Relaxed point defects in Np2Ir3Ga (P63/mmc)

Each is one defect in a periodic cell, named by the atoms that it adds and removes. Nearby atoms may have rearranged, and its site needn't be the most stable one. Unless it was free, the lattice is the bulk crystal's, which may come from another functional.

One interstitial He atom (Ga8HeIr24Np16, net moment 0.2 μB), relaxed in r2SCAN with the lattice free:
49
Lattice="-5.5386 0.0071 -8.1054 -5.5384 -0.007 8.1053 5.5384 9.6582 -0.0083" pbc="T T T"
Ir -4.149 0.772 -6.081
Ir -2.786 3.171 -6.075
Ir -1.362 5.576 -6.083
Ir -0.056 8.033 -6.08
Np -5.562 3.209 -4.579
Np -2.788 8.084 -4.577
Ga -2.786 4.839 -4.065
Ga -0.011 9.651 -4.037
Np -2.788 1.592 -3.562
Np -0.009 6.457 -3.543
Ir -4.211 4.092 -2.054
Ir -1.356 4.097 -2.055
Ir 1.391 8.818 -2.07
Ir -5.51 1.642 -2.014
Ir -6.917 4.002 -2.05
Ir -2.787 6.498 -2.046
Ir -4.152 8.883 -2.005
Ir -1.427 8.884 -2.008
Np -2.78 1.875 -0.65
Np -5.544 6.451 -0.558
Np -0.023 6.453 -0.557
Np -8.327 1.583 -0.514
Ga -5.502 0.004 0.014
Ga -0.085 0.003 0.016
Ga -8.322 4.731 -0.018
Ga -2.784 4.897 -0.011
He -2.828 0.046 0.228
Np -5.548 3.217 0.535
Np -0.021 3.219 0.536
Np 2.759 7.716 0.537
Np -2.788 8.062 0.528
Ir -6.967 0.763 2.026
Ir -2.781 3.222 1.975
Ir 1.331 5.571 2.022
Ir -4.19 5.665 2.02
Ir -1.379 5.669 2.021
Ir 0.027 8.03 2.022
Ir -1.403 0.888 2.148
Ir -4.179 0.901 2.157
Np -5.549 3.203 3.528
Np -2.787 8.038 3.507
Ga -2.785 4.815 4.028
Ga -0.029 9.642 4.071
Np -2.787 1.614 4.625
Np -0.023 6.45 4.563
Ir -1.434 8.821 6.041
Ir -5.601 1.637 6.091
Ir -4.189 3.995 6.056
Ir -2.783 6.416 6.087
